Relaxed surfaces of RhCu5As6Sr6 (P-62m)

Miller indices refer to the conventional cell with roughly a = 7.4 Å, c = 8.8 Å. A slab's termination, or an adsorbate's site, needn't be the most stable one. Unless it was free, the lattice is the bulk crystal's, which may come from another functional.

A (11-22) slab (24 As, 20 Cu, 4 Rh and 24 Sr atoms), relaxed in r2SCAN with the first 36 atoms held:
72
Lattice="11.4158 0 0 0 12.6299 0 0 0 24.7656" pbc="T T F"
Cu 1.817 0 10.532
As 7.547 2.138 10.505
Cu 1.831 4.197 10.514
As 7.51 6.315 10.55
Cu 1.831 8.433 10.514
As 7.547 10.491 10.505
Sr 9.956 0 11.026
Sr 4.318 2.055 10.972
Sr 10.011 4.26 10.959
Sr 4.263 6.315 11.038
Sr 10.011 8.37 10.959
Sr 4.318 10.575 10.972
Rh 6.758 0 11.455
As 1.05 2.105 11.455
Cu 6.758 4.21 11.455
As 1.05 6.315 11.455
Cu 6.758 8.42 11.455
As 1.05 10.525 11.455
Cu 10.918 2.118 13.319
As 5.218 4.176 13.31
Cu 10.904 6.315 13.337
As 5.218 8.453 13.31
Cu 10.918 10.512 13.319
As 5.181 0 13.355
Sr 1.934 0 13.844
Sr 7.682 2.055 13.764
Sr 1.989 4.26 13.777
Sr 7.627 6.315 13.831
Sr 1.989 8.37 13.777
Sr 7.682 10.575 13.764
As 10.137 0 14.26
Cu 4.429 2.105 14.26
As 10.137 4.21 14.26
Rh 4.429 6.315 14.26
As 10.137 8.42 14.26
Cu 4.429 10.525 14.26
As 9.874 0 7.83
As 9.79 4.165 7.82
As 9.79 8.465 7.82
Cu 3.91 2.106 7.911
Cu 3.884 6.315 7.945
Cu 3.91 10.524 7.911
Sr 0.751 2.081 8.142
Sr 0.751 10.549 8.142
Sr 6.697 4.256 8.232
Sr 0.71 6.315 8.202
Sr 6.697 8.374 8.232
Sr 6.685 0 8.349
As 3.336 0 8.514
Cu 9.048 2.07 8.602
As 3.364 4.205 8.559
Rh 8.989 6.315 8.58
As 3.364 8.425 8.559
Cu 9.048 10.56 8.602
Cu 8.544 0 16.132
As 2.835 2.109 16.096
Cu 8.588 4.198 16.136
Cu 8.588 8.432 16.136
As 2.835 10.521 16.096
As 2.856 6.315 16.191
Sr 10.998 2.034 16.548
Sr 10.998 10.596 16.548
Sr 5.474 4.263 16.625
Sr 10.944 6.315 16.551
Sr 5.474 8.367 16.625
Sr 5.389 0 16.744
As 7.774 2.105 16.934
Cu 2.232 4.203 16.858
Cu 2.232 8.426 16.858
As 7.774 10.525 16.934
Rh 2.267 0 17.021
As 7.841 6.315 16.992

A (30-34) slab (42 As, 35 Cu, 7 Rh and 42 Sr atoms), relaxed in r2SCAN:
126
Lattice="7.2918 0 0 0 36.5021 0 0 0 24.6031" pbc="T T F"
As 0.004 3.218 7.675
Sr 1.069 18.474 7.735
Sr 1.244 0.15 7.761
Sr 1.068 6.177 7.829
As 2.354 9.386 7.755
Sr 1.262 12.317 7.77
As 7.286 15.497 7.757
Rh 0.024 21.241 7.791
As 2.357 21.507 7.849
Sr 1.199 24.423 7.804
As 0.016 27.624 7.782
Sr 1.24 30.527 7.787
As 2.303 33.685 7.772
Cu 2.25 2.95 8.045
Cu 2.231 15.147 8.049
Cu 0.055 33.366 7.996
Cu 0.102 9.07 8.067
Cu 2.239 27.263 8.117
Cu 3.64 19.986 9.127
Rh 3.594 32.102 9.082
As 3.764 1.658 9.232
Cu 6.169 1.687 9.169
Sr 4.952 4.706 9.233
Cu 3.479 7.812 9.153
Sr 4.804 10.821 9.228
As 3.755 13.822 9.19
Cu 6.178 13.898 9.175
Cu 6.179 26.06 9.213
Sr 4.891 29.057 9.21
As 5.867 7.799 9.251
Sr 4.87 16.869 9.297
Sr 4.921 22.973 9.257
As 3.77 25.996 9.276
Sr 4.81 35.085 9.29
As 6.028 19.974 9.382
As 6.027 32.026 9.359
As 0.018 0.212 10.729
Cu 2.467 0.256 10.744
Rh 7.274 6.395 10.691
As 0.015 12.406 10.731
Cu 2.463 12.424 10.747
As 2.459 18.53 10.713
Sr 1.189 3.324 10.798
As 2.476 6.272 10.761
Cu 0.007 18.497 10.767
Sr 1.204 21.561 10.797
As 0.027 24.554 10.759
Cu 2.488 24.574 10.763
Cu 0.054 30.649 10.795
As 2.491 30.691 10.797
Sr 1.271 33.704 10.843
Sr 1.217 9.365 10.858
Sr 1.271 15.482 10.852
Sr 1.197 27.617 10.919
Sr 4.841 14.055 12.238
Sr 4.864 1.823 12.294
Cu 3.693 4.864 12.286
As 6.103 4.864 12.28
Sr 4.923 7.924 12.293
As 3.679 10.981 12.291
Cu 6.105 10.988 12.287
Rh 3.651 17.051 12.302
As 6.136 17.051 12.302
As 3.679 23.122 12.312
Cu 6.105 23.115 12.316
Sr 4.923 26.179 12.31
Cu 3.693 29.239 12.317
As 6.103 29.239 12.323
Sr 4.864 32.28 12.309
As 3.682 35.303 12.302
Cu 6.125 35.303 12.302
Sr 4.841 20.048 12.365
Sr 1.197 6.486 13.684
Sr 1.217 24.738 13.745
Sr 1.271 0.399 13.761
As 2.491 3.412 13.806
Cu 0.054 3.454 13.808
As 0.027 9.549 13.844
Cu 2.488 9.529 13.84
Sr 1.204 12.542 13.806
Cu 0.007 15.606 13.836
Sr 1.271 18.621 13.751
As 2.476 27.831 13.842
Sr 1.189 30.779 13.805
As 2.459 15.573 13.89
As 0.015 21.697 13.873
Cu 2.463 21.679 13.856
Rh 7.274 27.708 13.912
Cu 2.467 33.847 13.859
As 0.018 33.891 13.874
As 6.027 2.077 15.244
As 6.028 14.129 15.221
As 3.77 8.107 15.327
Sr 4.921 11.13 15.346
Sr 4.87 17.234 15.306
Sr 4.81 35.52 15.313
Sr 4.891 5.046 15.393
Cu 6.179 8.043 15.39
Cu 6.178 20.205 15.429
As 3.755 20.281 15.413
Sr 4.804 23.282 15.375
Cu 3.479 26.291 15.45
As 5.867 26.304 15.353
Sr 4.952 29.397 15.37
As 3.764 32.445 15.371
Cu 6.169 32.416 15.434
Rh 3.594 2.001 15.522
Cu 3.64 14.117 15.476
Cu 2.239 6.84 16.486
Cu 0.102 25.033 16.536
Cu 0.055 0.737 16.607
Cu 2.231 18.956 16.554
Cu 2.25 31.153 16.558
As 2.303 0.418 16.831
Sr 1.24 3.576 16.816
As 0.016 6.479 16.821
Sr 1.199 9.68 16.799
As 2.357 12.596 16.754
Rh 0.024 12.862 16.812
As 7.286 18.606 16.846
Sr 1.262 21.786 16.833
As 2.354 24.717 16.849
Sr 1.068 27.926 16.774
Sr 1.244 33.953 16.842
Sr 1.069 15.629 16.868
As 0.004 30.885 16.928

A (10-11) slab (12 As, 10 Cu, 2 Rh and 12 Sr atoms), relaxed in r2SCAN with the first 15 atoms held:
36
Lattice="7.2918 0 0 3.6459 10.818 0 0 0 25.2083" pbc="T T F"
Rh 3.646 3.445 10.645
As 6.115 3.445 10.645
Sr 4.832 0.471 11.037
As 7.292 8.24 11.499
Cu 9.715 8.248 11.488
Sr 8.565 5.22 11.921
As 2.411 2.197 12.381
Cu 7.292 2.217 12.354
Sr 4.832 10.002 12.827
As 3.646 7.011 13.208
Cu 6.092 7.011 13.208
Sr 4.832 4.021 13.589
As 6.057 1.007 14.036
Cu 3.646 0.988 14.063
Sr 8.565 8.802 14.496
Sr 4.67 2.846 7.881
As 7.287 10.741 7.988
Cu 9.542 10.532 8.386
Sr 8.531 7.719 8.538
As 2.457 4.789 8.852
Cu 7.473 4.506 9.067
Sr 1.331 1.59 9.382
Cu 6.157 9.445 9.721
As 3.743 9.438 9.782
Sr 4.834 6.441 10.279
As 7.362 5.808 14.862
Cu 2.481 5.772 14.961
Sr 1.218 2.842 15.413
As 6.012 10.661 15.696
Rh 10.868 10.733 15.905
Cu 5.848 4.802 16.267
Sr 4.681 7.636 16.301
As 3.614 4.477 16.627
Sr 4.834 1.665 17.048
Cu 7.348 9.658 17.265
As 9.596 9.519 17.463

A (11-23) slab (30 As, 25 Cu, 5 Rh and 30 Sr atoms), relaxed in r2SCAN with the first 30 atoms held:
90
Lattice="12.6299 0 0 6.3149 14.028 0 0 0 26.6574" pbc="T T F"
Cu 2.105 2.657 11.89
Rh 6.315 2.657 11.89
Cu 10.525 2.657 11.89
Sr 6.315 5.876 12.109
Sr 10.575 5.943 12.055
Sr 14.685 5.943 12.055
Cu 6.315 9.185 12.28
Cu 10.512 9.203 12.266
Cu 14.748 9.203 12.266
As 4.21 8.25 13.031
As 8.42 8.25 13.031
As 12.63 8.25 13.031
Sr 8.37 11.548 13.211
Sr 16.89 11.548 13.211
Sr 12.63 11.481 13.265
As 6.315 0.732 13.436
As 2.138 0.777 13.4
As 10.491 0.777 13.4
Rh 6.315 13.842 14.173
Cu 10.525 13.842 14.173
Cu 14.735 13.842 14.173
Sr 4.26 3.101 14.337
Sr 8.37 3.101 14.337
Sr 12.63 3.033 14.392
Cu 4.197 6.36 14.549
Cu 8.433 6.36 14.549
Cu 12.63 6.342 14.563
As 6.315 5.407 15.314
As 10.525 5.407 15.314
As 14.735 5.407 15.314
Cu 4.198 0.279 7.849
Cu 8.432 0.279 7.849
Cu 12.63 0.29 7.9
As 12.63 13.97 8.543
As 2.106 0.038 8.661
As 10.524 0.038 8.661
Sr 2.06 3.159 8.705
Sr 10.57 3.159 8.705
Sr 6.315 3.097 8.816
As 10.486 6.346 8.948
As 14.774 6.346 8.948
As 6.315 6.424 8.976
Rh 12.63 5.439 9.522
Cu 4.247 5.47 9.565
Cu 8.383 5.47 9.565
Sr 4.234 8.735 9.729
Sr 8.396 8.735 9.729
Sr 12.63 8.715 9.774
Cu 8.423 12.012 9.905
Cu 12.63 11.984 9.889
Cu 16.837 12.012 9.905
As 6.315 11.012 10.694
As 10.524 11.038 10.727
As 14.735 11.038 10.727
Sr 4.26 0.306 10.944
Sr 8.37 0.306 10.944
Sr 12.63 0.261 11.012
As 4.179 3.618 11.137
As 8.451 3.618 11.137
As 12.63 3.632 11.167
Sr 10.559 8.684 15.448
Sr 14.701 8.684 15.448
Sr 6.315 8.628 15.511
As 10.503 11.989 15.747
As 14.756 11.989 15.747
As 6.315 11.962 15.82
Cu 8.423 11.029 16.547
Cu 16.836 11.029 16.547
Sr 6.315 0.292 16.637
Sr 2.049 0.359 16.586
Sr 10.581 0.359 16.586
Rh 12.63 10.946 16.674
Cu 6.315 3.446 16.85
Cu 2.117 3.479 16.861
Cu 10.513 3.479 16.861
As 4.21 2.522 17.48
As 8.42 2.522 17.48
As 12.63 2.567 17.545
Sr 4.273 5.716 17.705
Sr 8.357 5.716 17.705
Sr 12.63 5.652 17.707
As 4.146 8.96 17.956
As 8.484 8.96 17.956
As 12.63 8.866 18.072
Cu 10.528 8.127 18.557
Cu 14.732 8.127 18.557
Rh 6.315 8.21 18.608
Sr 10.593 11.187 18.729
Sr 14.667 11.187 18.729
Sr 6.315 10.941 18.878

A (11-22) slab (18 As, 15 Cu, 3 Rh and 18 Sr atoms), relaxed in RPBE with the first 30 atoms held:
54
Lattice="11.6441 0 0 0 12.8698 0 0 0 22.0847" pbc="T T F"
As 10.074 0 6.552
Cu 3.989 2.146 6.606
As 9.984 4.265 6.557
Cu 3.968 6.435 6.637
As 9.984 8.605 6.557
Cu 3.989 10.724 6.606
Sr 0.768 2.119 6.921
Sr 0.768 10.751 6.921
Sr 6.83 4.329 7.019
Sr 0.735 6.435 6.983
Sr 6.83 8.541 7.019
Sr 6.83 0 7.15
As 3.408 0 7.263
As 3.44 4.285 7.303
As 3.44 8.585 7.303
Cu 9.246 2.117 7.364
Rh 9.174 6.435 7.351
Cu 9.246 10.753 7.364
Cu 1.86 0 9.333
As 7.701 2.168 9.31
Cu 1.876 4.276 9.315
As 7.676 6.435 9.341
Cu 1.876 8.594 9.315
As 7.701 10.702 9.31
Sr 10.155 0 9.833
Sr 4.421 2.092 9.786
Sr 10.214 4.343 9.762
Sr 10.214 8.527 9.762
Sr 4.421 10.778 9.786
Sr 4.362 6.435 9.857
As 1.135 2.147 10.242
As 1.115 6.435 10.215
As 1.135 10.723 10.242
Rh 6.868 0 10.327
Cu 6.882 4.267 10.336
Cu 6.882 8.603 10.336
Cu 11.151 2.16 12.154
As 5.257 4.312 12.167
Cu 11.096 6.435 12.153
As 5.257 8.558 12.167
Cu 11.151 10.71 12.154
As 5.291 0 12.273
Sr 1.89 0 12.564
Sr 1.942 4.368 12.561
Sr 1.942 8.502 12.561
Sr 7.997 2.089 12.682
Sr 7.997 10.781 12.682
Sr 7.909 6.435 12.811
Cu 4.663 2.165 12.957
As 10.316 4.289 13.006
As 10.316 8.58 13.006
Cu 4.663 10.705 12.957
As 10.394 0 13.066
Rh 4.68 6.435 13.115

A (11-22) slab (18 As, 15 Cu, 3 Rh and 18 Sr atoms), relaxed in RPBE with the first 30 atoms held:
54
Lattice="11.6441 0 0 0 12.8698 0 0 0 22.0847" pbc="T T F"
As 10.374 0 6.497
Rh 4.695 6.435 6.492
Cu 4.665 2.162 6.645
As 10.301 4.289 6.557
As 10.301 8.58 6.557
Cu 4.665 10.708 6.645
Sr 7.896 6.435 6.773
Sr 7.981 2.095 6.912
Sr 7.981 10.775 6.912
Sr 1.881 0 7.013
Sr 1.94 4.362 7.013
Sr 1.94 8.508 7.013
As 5.301 0 7.355
Cu 11.128 2.159 7.398
As 5.268 4.309 7.446
Cu 11.078 6.435 7.399
As 5.268 8.561 7.446
Cu 11.128 10.711 7.398
Rh 6.903 0 9.31
As 1.081 2.145 9.31
Cu 6.903 4.29 9.31
As 1.081 6.435 9.31
Cu 6.903 8.58 9.31
As 1.081 10.725 9.31
Sr 4.362 6.435 9.728
Sr 10.155 0 9.752
Sr 4.421 2.092 9.799
Sr 10.214 4.343 9.823
Sr 10.214 8.527 9.823
Sr 4.421 10.778 9.799
Cu 1.865 0 10.31
As 7.668 2.174 10.288
Cu 1.896 4.275 10.304
As 7.662 6.435 10.269
Cu 1.896 8.595 10.304
As 7.668 10.695 10.288
Cu 9.238 2.118 12.217
Rh 9.172 6.435 12.244
Cu 9.238 10.752 12.217
As 3.406 0 12.344
As 3.439 4.286 12.299
As 3.439 8.584 12.299
Sr 6.827 0 12.443
Sr 6.824 4.328 12.577
Sr 0.732 6.435 12.607
Sr 6.824 8.542 12.577
Sr 0.76 2.12 12.675
Sr 0.76 10.75 12.675
As 10.068 0 13.031
Cu 3.987 2.146 12.989
As 9.979 4.263 13.031
Cu 3.969 6.435 12.959
As 9.979 8.607 13.031
Cu 3.987 10.724 12.989

A (11-22) slab with C added as an adsorbate (18 As, 1 C, 15 Cu, 3 Rh and 18 Sr atoms), relaxed in RPBE with the first 30 atoms held:
55
Lattice="11.6441 0 0 0 12.8698 0 0 0 22.0847" pbc="T T F"
As 10.074 0 6.552
Cu 3.989 2.146 6.606
As 9.984 4.265 6.557
Cu 3.968 6.435 6.637
As 9.984 8.605 6.557
Cu 3.989 10.724 6.606
Sr 0.768 2.119 6.921
Sr 0.768 10.751 6.921
Sr 6.83 4.329 7.019
Sr 0.735 6.435 6.983
Sr 6.83 8.541 7.019
Sr 6.83 0 7.15
As 3.408 0 7.263
As 3.44 4.285 7.303
As 3.44 8.585 7.303
Cu 9.246 2.117 7.364
Rh 9.174 6.435 7.351
Cu 9.246 10.753 7.364
Cu 1.86 0 9.333
As 7.701 2.168 9.31
Cu 1.876 4.276 9.315
As 7.676 6.435 9.341
Cu 1.876 8.594 9.315
As 7.701 10.702 9.31
Sr 10.155 0 9.833
Sr 4.421 2.092 9.786
Sr 10.214 4.343 9.762
Sr 10.214 8.527 9.762
Sr 4.421 10.778 9.786
Sr 4.362 6.435 9.857
As 1.143 6.435 10.241
As 1.15 2.149 10.255
Cu 6.892 4.295 10.307
Cu 6.892 8.575 10.307
As 1.15 10.721 10.255
Rh 6.816 0 10.362
Cu 11.126 2.14 12.142
Cu 11.088 6.435 12.128
Cu 11.126 10.73 12.142
As 5.217 0 12.317
As 5.39 4.308 12.261
As 5.391 8.562 12.261
Sr 1.878 0 12.566
Sr 1.817 4.322 12.638
Sr 1.818 8.548 12.638
Sr 7.984 2.071 12.673
Sr 7.984 10.799 12.674
Cu 4.696 2.176 12.943
Sr 8.031 6.435 12.852
Cu 4.696 10.693 12.943
As 10.281 4.275 12.983
As 10.281 8.595 12.983
As 10.377 0 13.078
Rh 4.503 6.435 13.162
C 3.05 6.435 14.022

A (11-22) slab with C added as an adsorbate (18 As, 1 C, 15 Cu, 3 Rh and 18 Sr atoms), relaxed in RPBE with the first 30 atoms held:
55
Lattice="11.6441 0 0 0 12.8698 0 0 0 22.0847" pbc="T T F"
As 10.374 0 6.497
Rh 4.695 6.435 6.492
Cu 4.665 2.162 6.645
As 10.301 4.289 6.557
As 10.301 8.58 6.557
Cu 4.665 10.708 6.645
Sr 7.896 6.435 6.773
Sr 7.981 2.095 6.912
Sr 7.981 10.775 6.912
Sr 1.881 0 7.013
Sr 1.94 4.362 7.013
Sr 1.94 8.508 7.013
As 5.301 0 7.355
Cu 11.128 2.159 7.398
As 5.268 4.309 7.446
Cu 11.078 6.435 7.399
As 5.268 8.561 7.446
Cu 11.128 10.711 7.398
Rh 6.903 0 9.31
As 1.081 2.145 9.31
Cu 6.903 4.29 9.31
As 1.081 6.435 9.31
Cu 6.903 8.58 9.31
As 1.081 10.725 9.31
Sr 4.362 6.435 9.728
Sr 10.155 0 9.752
Sr 4.421 2.092 9.799
Sr 10.214 4.343 9.823
Sr 10.214 8.527 9.823
Sr 4.421 10.778 9.799
Cu 1.861 0.007 10.329
As 7.647 2.162 10.257
Cu 1.902 4.282 10.304
As 7.685 6.407 10.285
Cu 1.925 8.611 10.293
As 7.679 10.703 10.278
Cu 9.292 2.263 12.154
Cu 9.288 10.759 12.206
As 3.454 4.315 12.289
Rh 9.345 6.155 12.343
As 3.541 8.607 12.266
As 3.376 0.027 12.364
Sr 6.832 0.003 12.429
Sr 6.825 4.317 12.528
C 9.682 4.162 12.568
Sr 0.899 6.605 12.649
Sr 6.989 8.488 12.55
Sr 0.725 2.223 12.747
Sr 0.744 10.784 12.725
Cu 4.074 6.454 12.945
As 10.035 0.098 12.988
Cu 3.973 2.172 12.988
As 10.114 8.591 13.015
Cu 3.991 10.753 12.99
As 10.399 4.767 14.18
